Relaxed point defects in Ba2CaO3 (P-3m1)

Each is one defect in a periodic cell, named by the atoms that it adds and removes. Nearby atoms may have rearranged, and its site needn't be the most stable one. Unless it was free, the lattice is the bulk crystal's, which may come from another functional.

One interstitial Mg atom (Ba18Ca9MgO27, charge +2), relaxed in r2SCAN:
55
Lattice="-11.1831 0 0 -5.5916 -9.6849 0 -5.5916 3.2283 9.2813" pbc="T T T"
Ca -7.454 -6.41 0.004
Ca -9.282 -3.257 0.005
Ca -5.637 -3.258 0.003
Ca -1.864 -3.167 0.005
Ca -3.703 -0.015 0.007
Mg -13.051 -7.559 0.627
O -14.677 -8.5 1.244
O -11.422 -8.49 1.246
O -7.453 -8.635 1.298
O -13.056 -5.691 1.266
O -9.259 -5.348 1.29
O -5.652 -5.349 1.291
O -7.458 -2.234 1.291
O -11.209 -2.141 1.297
O -3.705 -2.139 1.294
Ba -16.753 -7.526 2.972
Ba -9.34 -7.529 2.966
Ba -14.907 -4.322 2.971
Ba -11.19 -4.326 2.965
Ba -7.456 -4.308 3.047
Ba -13.051 -1.076 2.953
Ba -9.301 -1.071 2.976
Ba -5.609 -1.069 2.972
Ba -13.048 -7.528 3.474
O -7.459 -6.494 4.618
O -13.047 -3.277 4.6
O -16.75 -3.22 4.624
O -9.351 -3.227 4.623
O -11.146 0.022 4.595
O -3.768 0.021 4.596
O -14.973 -6.419 4.722
O -11.118 -6.418 4.722
O -7.459 -0.075 4.717
Ba -14.892 -2.14 6.204
Ba -11.204 -2.138 6.208
Ba -13.047 1.049 6.205
Ba -16.786 -5.379 6.355
Ba -9.31 -5.377 6.358
Ba -13.047 -5.329 6.407
Ba -7.459 -2.155 6.356
Ba -9.371 1.051 6.388
Ba -5.547 1.051 6.392
O -18.638 -4.303 7.996
O -14.88 -4.264 8.006
O -11.213 -4.265 8.005
O -16.726 -1.063 8.007
O -13.051 -1.082 7.953
O -9.371 -1.063 8.007
O -14.9 2.097 8.001
O -11.202 2.098 8.003
O -7.461 2.144 8.005
Ca -16.429 -3.024 9.216
Ca -9.666 -3.021 9.214
Ca -13.052 2.803 9.211
Ca -5.615 3.212 9.28
